Relaxed structures from a DFT study of these cases:
- tetrakis(dimethylamido)hafnium adsorbed on a full inhibitor layer of butanal (bound by butanal + H* → C4H9O*; 3.0 per nm²) on hydroxylated monoclinic ZrO2(-111), with 4.5 bridging OH per nm²
- the reaction [C4H8O]H* + Hf(NMe2)4 → [C4H8O]Hf(NMe2)3* + HNMe2 (Hf(NMe2)4 = tetrakis(dimethylamido)hafnium) at a full inhibitor layer of butanal (bound by butanal + H* → C4H9O*; 3.0 per nm²) on hydroxylated monoclinic ZrO2(-111), with 4.5 bridging OH per nm²
- the reaction O-H* + Hf(NMe2)4 → O-Hf(NMe2)3* + HNMe2 (Hf(NMe2)4 = tetrakis(dimethylamido)hafnium) at a full inhibitor layer of butanal (bound by butanal + H* → C4H9O*; 3.0 per nm²) on hydroxylated monoclinic ZrO2(-111), with 4.5 bridging OH per nm²
- tetrakis(dimethylamido)hafnium adsorbed on a full inhibitor layer of butanal (bound by butanal + H* → C4H9O*; 3.0 per nm²), less one molecule per cell, on hydroxylated monoclinic ZrO2(-111), with 4.5 bridging OH per nm²
- the reaction O-H* + Hf(NMe2)4 → O-Hf(NMe2)3* + HNMe2 (Hf(NMe2)4 = tetrakis(dimethylamido)hafnium) at a full inhibitor layer of butanal (bound by butanal + H* → C4H9O*; 3.0 per nm²), less one molecule per cell, on hydroxylated monoclinic ZrO2(-111), with 4.5 bridging OH per nm²
- the reaction [C4H8O]H* + Hf(NMe2)4 → [C4H8O]Hf(NMe2)3* + HNMe2 (Hf(NMe2)4 = tetrakis(dimethylamido)hafnium) at a full inhibitor layer of butanal (bound by butanal + H* → C4H9O*; 3.0 per nm²), less one molecule per cell, on hydroxylated monoclinic ZrO2(-111), with 4.5 bridging OH per nm²

They can include metastable forms and reference structures, such as a clean host or a free molecule. Learned potentials proposed many of the starting structures, and made any amorphous part.

A slab (C24H68HfN4O82Zr36), relaxed in r2SCAN+rVV10 with the first 45 atoms held:
215
Lattice="11.9703 0 0 -4.9808 11.1149 0 0 0 32.5" pbc="T T F"
H 0.136 2.003 6.001
H 6.455 5.707 6.001
H 0.808 9.414 6
H 7.439 2.711 6.131
H 1.79 6.416 6.131
H -3.862 10.115 6.135
O -0.314 2.757 6.399
O 6.005 6.461 6.4
O 0.357 10.167 6.4
O 7.946 3.331 6.665
O 2.297 7.037 6.664
O -3.355 10.739 6.665
O 10.665 0.424 7.316
O 5.014 4.129 7.315
O -0.636 7.834 7.316
O 4.149 0.677 7.63
O 8.146 0.699 7.563
Zr 9.684 2.355 7.648
O -1.501 4.382 7.631
O 2.496 4.404 7.561
Zr 4.033 6.059 7.648
O -3.155 8.109 7.562
O 4.819 8.087 7.63
Zr -1.617 9.764 7.648
Zr 3.741 2.632 8.046
Zr -1.91 6.337 8.046
Zr 4.411 10.042 8.046
Zr 6.226 0.108 8.101
Zr 0.575 3.813 8.1
Zr 6.894 7.518 8.101
O 1.751 2.014 8.175
O 8.07 5.719 8.178
O 2.42 9.424 8.178
Zr 0.501 0.4 8.405
Zr 6.821 4.106 8.405
Zr 1.17 7.811 8.405
O 5.89 2.14 8.743
O 0.24 5.845 8.743
O 6.559 9.55 8.743
O -0.659 2.231 9.026
O 5.661 5.936 9.027
O 0.01 9.641 9.027
O 8.57 3.07 9.241
O 2.919 6.775 9.241
O -2.731 10.48 9.241
O 3.794 3.007 9.992
O -1.837 6.727 9.977
O 4.446 10.416 9.986
O 6.675 0.178 10.314
O 1.04 3.882 10.32
O 7.334 7.597 10.298
O 0.246 0.321 10.535
O 6.558 4.013 10.539
O 0.924 7.734 10.545
Zr 6.212 9.445 10.843
Zr 5.555 2.033 10.859
Zr -0.086 5.731 10.855
O -1.39 4.169 11.046
O 4.254 0.454 11.06
Zr 6.044 6.027 11.143
O 4.903 7.887 11.068
Zr -0.263 2.325 11.155
Zr 0.401 9.745 11.166
Zr 8.622 3.537 11.254
Zr 2.959 7.256 11.279
Zr -2.679 10.957 11.272
O 9.744 1.737 11.4
O 4.083 5.44 11.418
O -1.541 9.144 11.438
Zr -2.873 7.576 11.545
Zr 8.414 0.174 11.593
Zr 2.784 3.853 11.604
O 8.142 5.569 11.83
O 1.809 1.842 11.902
O 2.433 9.284 11.951
O -4.003 9.405 12.049
O 7.304 1.986 12.082
O 1.655 5.694 12.096
O -1.097 6.629 12.432
O 5.221 10.416 12.411
O 4.535 2.891 12.454
O 6.121 6.478 13.127
O -0.181 2.763 13.177
O 0.463 10.252 13.238
O 8.999 3.64 13.43
O 3.278 7.378 13.501
O -2.377 11.02 13.493
O -3.203 7.452 13.624
O 8.108 0.081 13.715
O 2.455 3.737 13.715
Zr 7.868 5.476 13.952
Zr 1.553 1.727 14.065
O 6.583 3.9 14.098
Zr 2.134 9.21 14.117
O 0.912 7.601 14.324
Zr -3.609 9.429 14.313
Zr 7.739 2.111 14.385
Zr 4.612 3.275 14.417
Zr 2.095 5.747 14.358
Zr -1.101 7.008 14.385
O 6.317 8.875 14.391
Zr 5.222 10.727 14.361
O 0.256 0.145 14.451
Zr -1.26 3.618 14.674
O 0.122 5.194 14.668
Zr 5.041 7.312 14.661
O 5.82 1.483 14.761
O 4.198 5.274 14.762
O -1.531 8.986 14.848
Zr -0.594 10.941 14.8
O 9.799 1.609 14.936
O 3.338 1.71 15.119
O -2.355 5.472 15.091
O 3.938 9.214 15.181
O 0.48 2.602 15.691
O 6.825 6.41 15.659
O 0.914 10.002 15.983
H 7.362 7.135 16.05
O 7.99 2.911 16.323
H 6.004 4.872 16.264
O -3.896 8.862 16.275
O 2.352 6.233 16.386
H 0.261 7.32 16.502
O 5.943 4.023 16.738
H 7.444 0.499 16.831
O 4.467 6.972 16.898
H 3.428 9.396 16.857
O -2.516 10.579 16.864
C 0.191 2.893 16.996
O -1.138 3.535 16.962
H 3.839 4.997 17.045
H 9.187 0.493 17.082
H 5.157 1.682 17.09
H 10.124 2.88 17.113
H 7.815 4.767 17.115
C 7.321 3.785 17.155
C 3.375 5.976 17.219
H -1.356 6.882 17.2
C -3.03 9.271 17.249
H 5.286 6.624 17.28
H -2.162 8.605 17.323
H 0.845 3.693 17.363
C -0.281 7.035 17.406
C 8.231 0.18 17.518
H -1.766 10.795 17.499
H 3.464 1.852 17.569
H 1.054 1.102 17.725
H 11.276 1.088 17.685
H 0.115 6.056 17.697
N 3.18 9.847 17.752
C 4.469 1.586 17.93
C 0.174 1.713 17.939
Hf 0.891 9.803 18.097
H 6.655 7.921 18.176
H 5.203 9.713 18.338
N -0.069 8.038 18.431
N 4.5 0.244 18.495
H 8.113 0.699 18.469
H 6.8 2.316 18.599
C 7.254 3.305 18.601
H 9.5 5.099 18.641
C -3.756 9.319 18.585
H -4.478 10.14 18.555
H 4.749 2.334 18.681
C 3.065 6.132 18.698
H 8.159 7.165 18.65
C 4.206 9.492 18.738
H 2.477 7.043 18.837
H 9.282 2.608 18.858
H 2.821 4.012 18.938
H 1.312 4.908 18.943
C 7.493 8.007 18.873
H 4.155 8.439 18.986
H 6.559 3.971 19.127
H 4.017 6.259 19.231
C 2.345 4.932 19.299
C 0.13 2.163 19.4
C 8.571 3.268 19.365
H -3.044 9.532 19.386
H 2.688 0.541 19.55
H -0.5 3.055 19.479
H -1.783 7.45 19.515
C 9.193 4.641 19.583
H 4.05 10.079 19.642
C 3.738 0.271 19.739
H 1.134 2.479 19.696
C -0.707 7.619 19.664
H -0.286 6.668 20.024
H 10.592 0.765 20.088
H 8.481 5.309 20.074
N 1.498 10.003 20.113
H 6.361 0.988 20.2
H -1.892 4.583 20.221
H -1.217 10.422 20.245
H 8.386 2.796 20.336
C 6.994 7.91 20.307
H 0.275 0.235 20.402
H 4.141 1.024 20.43
C -0.38 1.109 20.373
H -0.578 8.364 20.448
H 6.43 6.99 20.48
H 1.803 7.959 20.502
H 6.34 8.752 20.553
C 6.71 0.141 20.794
C 2.355 4.947 20.822
H 7.783 0.308 21.012
H 7.827 7.927 21.014
C 1.93 8.928 20.98
H 1.837 4.079 21.235
H 3.379 4.938 21.205
H 1.865 5.841 21.215
H 2.989 9.015 21.279
H -0.444 1.509 21.386
H 6.195 0.179 21.768
H 1.349 8.914 21.918

A slab (C22H61HfN3O82Zr36), relaxed in r2SCAN+rVV10 with the first 45 atoms held:
205
Lattice="11.9703 0 0 -4.9808 11.1149 0 0 0 32.5" pbc="T T F"
H 0.136 2.003 6.001
H 6.455 5.707 6.001
H 0.808 9.414 6
H 7.439 2.711 6.131
H 1.79 6.416 6.131
H -3.862 10.115 6.135
O -0.314 2.757 6.399
O 6.005 6.461 6.4
O 0.357 10.167 6.4
O 7.946 3.331 6.665
O 2.297 7.037 6.664
O -3.355 10.739 6.665
O 10.665 0.424 7.316
O 5.014 4.129 7.315
O -0.636 7.834 7.316
O 4.149 0.677 7.63
O 8.146 0.699 7.563
Zr 9.684 2.355 7.648
O -1.501 4.382 7.631
O 2.496 4.404 7.561
Zr 4.033 6.059 7.648
O -3.155 8.109 7.562
O 4.819 8.087 7.63
Zr -1.617 9.764 7.648
Zr 3.741 2.632 8.046
Zr -1.91 6.337 8.046
Zr 4.411 10.042 8.046
Zr 6.226 0.108 8.101
Zr 0.575 3.813 8.1
Zr 6.894 7.518 8.101
O 1.751 2.014 8.175
O 8.07 5.719 8.178
O 2.42 9.424 8.178
Zr 0.501 0.4 8.405
Zr 6.821 4.106 8.405
Zr 1.17 7.811 8.405
O 5.89 2.14 8.743
O 0.24 5.845 8.743
O 6.559 9.55 8.743
O -0.659 2.231 9.026
O 5.661 5.936 9.027
O 0.01 9.641 9.027
O 8.57 3.07 9.241
O 2.919 6.775 9.241
O -2.731 10.48 9.241
O 3.796 3.025 9.989
O -1.841 6.73 9.98
O 4.465 10.432 9.985
O 6.678 0.179 10.312
O 1.038 3.887 10.312
O 7.342 7.602 10.303
O 0.248 0.323 10.537
O 6.56 4.02 10.54
O 0.918 7.726 10.546
Zr -0.082 5.727 10.849
Zr 6.215 9.445 10.846
Zr 5.549 2.04 10.865
O 4.249 0.46 11.034
O -1.398 4.168 11.032
O 4.903 7.88 11.033
Zr -0.262 2.329 11.155
Zr 6.043 6.036 11.15
Zr 0.408 9.741 11.154
Zr 8.622 3.538 11.252
Zr 2.961 7.254 11.281
Zr -2.676 10.969 11.26
O 9.757 1.729 11.432
O 4.096 5.441 11.438
O -1.549 9.148 11.435
Zr 8.419 0.158 11.585
Zr 2.788 3.86 11.605
Zr -2.873 7.58 11.552
O 8.134 5.573 11.842
O 1.806 1.863 11.894
O 2.461 9.276 11.916
O 7.31 1.987 12.066
O 1.65 5.688 12.096
O -3.998 9.413 12.059
O -1.111 6.614 12.434
O 5.205 10.328 12.442
O 4.519 2.887 12.46
O 6.142 6.574 13.142
O -0.164 2.837 13.169
O 0.481 10.236 13.176
O 8.995 3.646 13.437
O 3.281 7.356 13.491
O -2.334 11.075 13.474
O 8.115 0.089 13.698
O 2.473 3.757 13.734
O -3.212 7.473 13.655
Zr 7.857 5.481 13.958
Zr 1.553 1.769 14.055
O 6.57 3.916 14.058
Zr 2.163 9.208 14.094
O 0.233 0.2 14.218
Zr 7.724 2.096 14.339
O 0.911 7.6 14.328
Zr -3.583 9.483 14.285
Zr 4.598 3.296 14.445
Zr 2.099 5.767 14.384
Zr -1.091 7.008 14.372
Zr 5.226 10.744 14.386
O 5.775 1.487 14.648
Zr -1.263 3.63 14.668
O 0.116 5.203 14.71
Zr 5.042 7.347 14.692
O 6.428 8.914 14.7
Zr -0.573 11.001 14.723
O 4.203 5.314 14.8
O -1.526 8.994 14.808
O 9.79 1.618 14.943
O -2.37 5.481 15.108
O 3.97 9.194 15.085
O 3.315 1.731 15.196
O 0.474 2.596 15.703
O 6.775 6.314 15.704
O 1.054 10.062 15.809
H 7.346 6.902 16.211
O 7.812 2.759 16.298
H 5.702 4.725 16.307
O -3.501 9.992 16.32
O 2.335 6.26 16.405
O 5.699 3.797 16.608
H 0.168 7.363 16.624
H 8.275 0.252 16.895
O 4.415 7.095 16.923
H 10.141 2.65 17.013
C 0.17 2.943 16.993
O -1.225 3.416 16.961
H 7.525 4.612 17.034
H -2.018 8.752 16.978
O -1.36 10.671 16.968
C 7.092 3.607 17.086
H 3.851 5.101 17.11
H 3.284 0.436 17.202
C -2.535 9.689 17.186
H 0.724 3.842 17.295
C 3.358 6.07 17.257
H 5.209 6.844 17.413
H 4.646 10.317 17.386
H -1.314 6.967 17.583
C -0.227 7.159 17.625
H -0.338 0.999 17.686
Hf 0.883 10.011 17.813
C 3.763 10.874 17.751
H 1.34 1.45 17.897
H 0.246 6.22 17.933
C 0.317 1.824 17.995
H 4.122 1.829 18.021
H 7.109 8.756 18.173
H 9.11 0.558 18.417
H 9.157 5.091 18.382
N 2.84 9.997 18.433
C 7.014 3.155 18.532
H 8.436 7.642 18.499
N 0.097 8.259 18.509
H 6.669 2.117 18.551
C -3.004 9.725 18.623
C 3.03 6.243 18.729
H 9.078 2.642 18.828
H 2.388 7.118 18.845
C 7.97 8.581 18.829
H -3.498 10.676 18.823
C 4.229 1.443 19.042
H 6.252 3.77 19.027
H 2.9 4.105 18.955
N 5.199 0.373 19.135
H 1.355 4.928 19.055
C 8.33 3.292 19.29
H 3.968 6.452 19.259
H 4.36 8.852 19.344
H -2.151 9.627 19.298
H 3.234 1.155 19.426
C 0.027 2.277 19.424
H -0.861 2.913 19.418
C 8.862 4.72 19.366
C 2.404 5.001 19.352
H 4.545 2.312 19.637
C 3.467 9.443 19.605
H 0.848 2.908 19.769
H 8.104 5.394 19.777
C -0.253 7.938 19.875
H 9.742 4.784 20.009
H -1.314 7.653 19.966
H 11.019 0.445 20.053
H 2.787 8.786 20.153
H 8.187 2.9 20.303
H 0.334 7.085 20.25
C 7.508 8.431 20.272
H 3.799 10.236 20.299
C -0.181 1.135 20.41
H 6.805 7.603 20.38
C 5.721 0.327 20.488
H -0.078 8.787 20.54
H 0.735 0.563 20.564
H 7.008 9.336 20.621
H 1.447 10.622 20.619
H 6.247 1.258 20.758
C 2.508 5.006 20.872
H -3.617 8.238 20.938
H 4.915 0.189 21.228
H 3.554 5 21.187
H 2.022 4.136 21.318
H 2.043 5.9 21.295
H -0.498 1.513 21.383

A slab (C16H44O82Zr36), relaxed in r2SCAN+rVV10 with the first 45 atoms held:
178
Lattice="11.9703 0 0 -4.9808 11.1149 0 0 0 27.5" pbc="T T F"
H 0.136 2.003 6.001
H 6.455 5.707 6.001
H 0.808 9.414 6
H 7.439 2.711 6.131
H 1.79 6.416 6.131
H -3.862 10.115 6.135
O -0.314 2.757 6.399
O 6.005 6.461 6.4
O 0.357 10.167 6.4
O 7.946 3.331 6.665
O 2.297 7.037 6.664
O -3.355 10.739 6.665
O 10.665 0.424 7.316
O 5.014 4.129 7.315
O -0.636 7.834 7.316
O 4.149 0.677 7.63
O 8.146 0.699 7.563
Zr 9.684 2.355 7.648
O -1.501 4.382 7.631
O 2.496 4.404 7.561
Zr 4.033 6.059 7.648
O -3.155 8.109 7.562
O 4.819 8.087 7.63
Zr -1.617 9.764 7.647
Zr 3.741 2.632 8.046
Zr -1.91 6.337 8.046
Zr 4.411 10.042 8.046
Zr 6.226 0.108 8.101
Zr 0.575 3.813 8.1
Zr 6.894 7.518 8.101
O 1.751 2.014 8.175
O 8.07 5.719 8.178
O 2.42 9.424 8.178
Zr 0.501 0.4 8.405
Zr 6.821 4.106 8.405
Zr 1.17 7.811 8.405
O 5.89 2.14 8.743
O 0.24 5.845 8.743
O 6.559 9.55 8.743
O -0.659 2.231 9.026
O 5.661 5.936 9.027
O 0.01 9.641 9.027
O 8.57 3.07 9.241
O 2.919 6.775 9.241
O -2.731 10.48 9.241
O 3.792 3.025 9.989
O -1.847 6.731 9.978
O 4.473 10.432 9.984
O 6.672 0.185 10.306
O 1.037 3.884 10.317
O 7.345 7.6 10.304
O 0.25 0.323 10.54
O 6.56 4.022 10.539
O 0.914 7.723 10.542
Zr -0.083 5.731 10.843
Zr 6.225 9.442 10.85
Zr 5.539 2.041 10.869
O 4.238 0.462 11.035
O -1.395 4.166 11.044
O 4.916 7.876 11.038
Zr 0.402 9.743 11.148
Zr -0.26 2.332 11.157
Zr 6.049 6.031 11.155
Zr 8.619 3.543 11.254
Zr 2.97 7.249 11.263
Zr -2.684 10.959 11.272
O 9.759 1.733 11.429
O 4.102 5.438 11.442
O -1.553 9.147 11.438
Zr 8.421 0.17 11.565
Zr 2.79 3.855 11.611
Zr -2.882 7.583 11.56
O 1.798 1.855 11.917
O 8.131 5.572 11.852
O 2.478 9.275 11.867
O 7.311 1.99 12.054
O 1.659 5.694 12.087
O -4.005 9.41 12.078
O -1.13 6.605 12.413
O 5.221 10.336 12.447
O 4.511 2.89 12.463
O 0.497 10.259 13.148
O -0.17 2.809 13.189
O 6.144 6.546 13.163
O 8.988 3.645 13.452
O 3.328 7.38 13.478
O -2.357 11.068 13.51
O 8.108 0.073 13.666
O 2.461 3.768 13.735
O -3.209 7.47 13.671
O 6.556 3.9 14.042
Zr 7.859 5.463 13.983
Zr 2.199 9.2 14.011
Zr 1.533 1.773 14.077
O 0.903 7.619 14.188
Zr 7.712 2.078 14.329
Zr -1.082 7.014 14.339
O 0.254 0.178 14.364
Zr 2.086 5.796 14.356
Zr -3.57 9.452 14.377
Zr 5.226 10.74 14.384
Zr 4.577 3.322 14.464
O 5.759 1.482 14.63
Zr -1.26 3.651 14.679
O 0.114 5.218 14.666
Zr 5.063 7.31 14.71
O 6.427 8.886 14.721
Zr -0.579 11.017 14.71
O -1.478 8.997 14.789
O 9.759 1.604 14.914
O 4.145 5.332 14.872
O -2.356 5.485 15.108
O 3.968 9.225 15.145
O 3.297 1.758 15.19
O 6.719 6.166 15.73
O 1.119 10.046 15.695
O 0.423 2.621 15.771
O 7.737 2.69 16.319
O 2.211 6.52 16.301
H 5.946 4.639 16.365
H 7.196 6.638 16.421
H 0.959 9.434 16.42
O -3.423 9.663 16.454
O 5.625 3.73 16.573
H 11.447 0.499 16.729
H 3.926 8.257 16.804
H 9.777 2.766 16.949
O -1.402 3.342 16.917
O 4.296 7.36 16.916
O -1.449 10.802 16.899
H 3.005 0.498 16.983
C -0.144 2.581 17.029
H -1.642 8.808 16.995
H 5.65 1.209 17.146
C 6.738 3.028 17.208
C -2.317 9.642 17.233
H 3.661 5.492 17.328
C 3.164 6.467 17.266
C -0.379 1.178 17.572
H 0.45 3.181 17.73
H 7.349 8.08 17.742
C 6.172 1.799 17.901
H 7.139 3.742 17.947
H 0.991 8.074 17.899
H 0.558 0.856 18.038
H 3.458 2.377 17.957
H 9.495 1.281 18.062
H 2.466 9.006 18.144
H 7.035 1.199 18.209
H 5.293 10.017 18.356
C 10.442 1.053 18.566
C 2.617 6.898 18.621
C 1.843 8.21 18.575
H 4.126 3.831 18.661
C -2.602 9.613 18.727
C 3.962 2.77 18.845
H -2.275 7.497 18.774
C 7.555 7.784 18.773
H 7.417 6.705 18.878
H 1.955 6.1 18.974
H -3.381 10.341 18.974
C 5.275 2.037 19.113
C 5.365 10.766 19.15
C -3.005 8.206 19.183
H -1.685 9.91 19.245
H 3.449 6.966 19.33
H 10.554 1.791 19.368
H 6.799 8.271 19.391
H 5.048 1.054 19.539
H 3.285 2.675 19.698
H 6.25 10.525 19.742
H 4.49 10.662 19.794
H 5.837 2.574 19.886
C 1.346 8.655 19.943
H 0.804 9.601 19.879
H -2.908 8.14 20.27
H 0.671 7.91 20.374
H 2.176 8.791 20.64

A slab (C24H68HfN4O82Zr36), relaxed in r2SCAN+rVV10 with the first 45 atoms held:
215
Lattice="11.9703 0 0 -4.9808 11.1149 0 0 0 32.5" pbc="T T F"
H 0.136 2.003 6.001
H 6.455 5.707 6.001
H 0.808 9.414 6
H 7.439 2.711 6.131
H 1.79 6.416 6.131
H -3.862 10.115 6.135
O -0.314 2.757 6.399
O 6.005 6.461 6.4
O 0.357 10.167 6.4
O 7.946 3.331 6.665
O 2.297 7.037 6.664
O -3.355 10.739 6.665
O 10.665 0.424 7.316
O 5.014 4.129 7.315
O -0.636 7.834 7.316
O 4.149 0.677 7.63
O 8.146 0.699 7.563
Zr 9.684 2.355 7.648
O -1.501 4.382 7.631
O 2.496 4.404 7.561
Zr 4.033 6.059 7.648
O -3.155 8.109 7.562
O 4.819 8.087 7.63
Zr -1.617 9.764 7.648
Zr 3.741 2.632 8.046
Zr -1.91 6.337 8.046
Zr 4.411 10.042 8.046
Zr 6.226 0.108 8.101
Zr 0.575 3.813 8.1
Zr 6.894 7.518 8.101
O 1.751 2.014 8.175
O 8.07 5.719 8.178
O 2.42 9.424 8.178
Zr 0.501 0.4 8.405
Zr 6.821 4.106 8.405
Zr 1.17 7.811 8.405
O 5.89 2.14 8.743
O 0.24 5.845 8.743
O 6.559 9.55 8.743
O -0.659 2.231 9.026
O 5.661 5.936 9.027
O 0.01 9.641 9.027
O 8.57 3.07 9.241
O 2.919 6.775 9.241
O -2.731 10.48 9.241
O 3.791 3.029 9.985
O -1.847 6.739 9.981
O 4.478 10.439 9.984
O 6.671 0.188 10.306
O 1.036 3.885 10.31
O 7.35 7.601 10.307
O 0.25 0.319 10.54
O 6.561 4.025 10.538
O 0.912 7.724 10.543
Zr -0.087 5.733 10.846
Zr 5.537 2.043 10.866
Zr 6.228 9.441 10.852
O 4.233 0.461 11.03
O -1.398 4.166 11.02
O 4.916 7.878 11.028
Zr -0.263 2.331 11.138
Zr 0.402 9.744 11.146
Zr 6.052 6.033 11.156
Zr 8.62 3.551 11.256
Zr 2.97 7.253 11.262
Zr -2.683 10.955 11.277
O 9.765 1.737 11.442
O 4.105 5.441 11.446
O -1.551 9.143 11.447
Zr 8.422 0.172 11.566
Zr 2.786 3.862 11.603
Zr -2.881 7.577 11.575
O 1.783 1.859 11.916
O 8.135 5.577 11.856
O 2.481 9.284 11.855
O 7.309 1.994 12.05
O 1.654 5.695 12.083
O -4 9.403 12.091
O -1.138 6.583 12.431
O 4.497 2.886 12.451
O 5.221 10.329 12.45
O 0.501 10.26 13.143
O -0.165 2.879 13.172
O 6.167 6.578 13.154
O 8.988 3.658 13.443
O 3.323 7.381 13.453
O -2.335 11.068 13.511
O 8.109 0.087 13.667
O 2.462 3.785 13.728
O -3.192 7.459 13.707
O 6.538 3.928 14.006
Zr 7.873 5.459 13.995
Zr 2.205 9.2 13.998
Zr 1.542 1.788 14.073
O 0.893 7.622 14.154
O 0.253 0.198 14.301
Zr 7.698 2.103 14.313
Zr 4.559 3.343 14.447
Zr 2.082 5.816 14.36
Zr -1.074 7 14.361
Zr -3.55 9.468 14.393
Zr 5.237 10.756 14.383
O 5.74 1.502 14.619
Zr -1.229 3.596 14.675
O 0.127 5.23 14.722
Zr 5.065 7.327 14.686
Zr -0.562 11.029 14.706
O 6.455 8.91 14.777
O -1.468 8.982 14.84
O 9.761 1.644 14.875
O 4.137 5.361 14.862
O 3.986 9.216 15.083
O 3.28 1.785 15.189
O -2.342 5.419 15.162
O 6.718 6.177 15.729
O 1.152 10.06 15.678
O 0.368 2.618 15.768
O 7.647 2.745 16.27
H 5.821 4.688 16.33
O 2.246 6.645 16.277
H 7.161 6.711 16.397
H 0.994 9.457 16.412
O -3.356 9.889 16.428
O 5.524 3.769 16.527
H 4.049 8.313 16.841
H -0.124 0.314 16.854
O 4.372 7.395 16.894
O -1.316 10.909 16.891
H 3.215 0.656 16.953
H 9.816 2.039 17.014
H -1.684 8.951 17.138
H 4.811 10.494 17.097
H 1.629 2.046 17.247
C 0.557 2.313 17.156
C 6.67 3.108 17.158
C 3.194 6.559 17.249
H 3.643 5.564 17.327
H -1.726 6.723 17.252
C -2.29 9.859 17.265
H 6.23 1.03 17.359
H -0.093 6.017 17.434
H 8.349 0.283 17.547
C -0.281 1.113 17.583
C 9.392 0.109 17.812
C 10.213 1.396 17.797
H 7.068 3.877 17.835
H 6.973 8.821 17.791
O 0.272 3.415 17.929
H -1.612 4.39 17.881
H 1.043 8.237 17.933
C 6.144 1.929 17.974
C -1.007 6.298 17.965
H 2.548 9.138 18.021
H 5.083 2.082 18.185
H 2.649 3.525 18.274
H 8.373 5.699 18.339
H 0.137 0.744 18.523
C 1.948 8.377 18.536
N -1.576 5.102 18.608
C 2.686 7.047 18.597
H 10.077 1.925 18.744
H -0.773 7.056 18.711
C -2.628 10.049 18.733
H 4.442 10.726 18.786
C 7.07 8.814 18.878
H -3.146 11.002 18.865
H 2.026 6.274 19.008
H -2.933 7.963 19.038
H 7.977 1.956 19.092
C 9.033 5.298 19.118
H 3.92 4.285 19.241
C 6.915 1.785 19.29
C 3.054 3.607 19.282
H 3.54 7.116 19.281
H 6.595 7.909 19.266
C -3.441 8.891 19.312
H 6.506 9.669 19.255
H -1.676 10.121 19.27
H 8.639 4.336 19.448
H 3.448 2.62 19.579
H 6.846 0.756 19.653
Hf 0.051 3.889 19.927
C 1.572 8.889 19.919
H 0.938 9.777 19.861
H 6.397 3.771 20.029
H 9.038 5.975 19.967
N 2.056 4.087 20.213
C 6.436 2.736 20.381
H -3.391 8.942 20.405
H 1.032 8.125 20.483
H 2.463 9.15 20.496
H -1.068 6.981 20.602
H 5.43 2.476 20.713
H 9.955 0.858 20.833
N -0.303 2.114 20.848
H 0.406 0.122 20.911
H 1.656 1.381 20.95
H 9.623 2.59 21.007
C 0.651 1.126 21.292
C 10.326 1.794 21.281
H 7.092 2.707 21.254
H 3.425 5.302 21.264
C 2.682 4.511 21.449
N -0.625 5.118 21.495
C -1.043 6.497 21.578
H 3.216 3.68 21.937
H -2.047 6.603 22.026
H 1.942 4.898 22.148
H -0.362 7.087 22.213
H 0.675 1.052 22.392
H 10.268 1.68 22.375
H -0.223 3.564 22.871
C -0.593 4.589 22.851
H -1.593 4.602 23.314
H 0.06 5.193 23.502
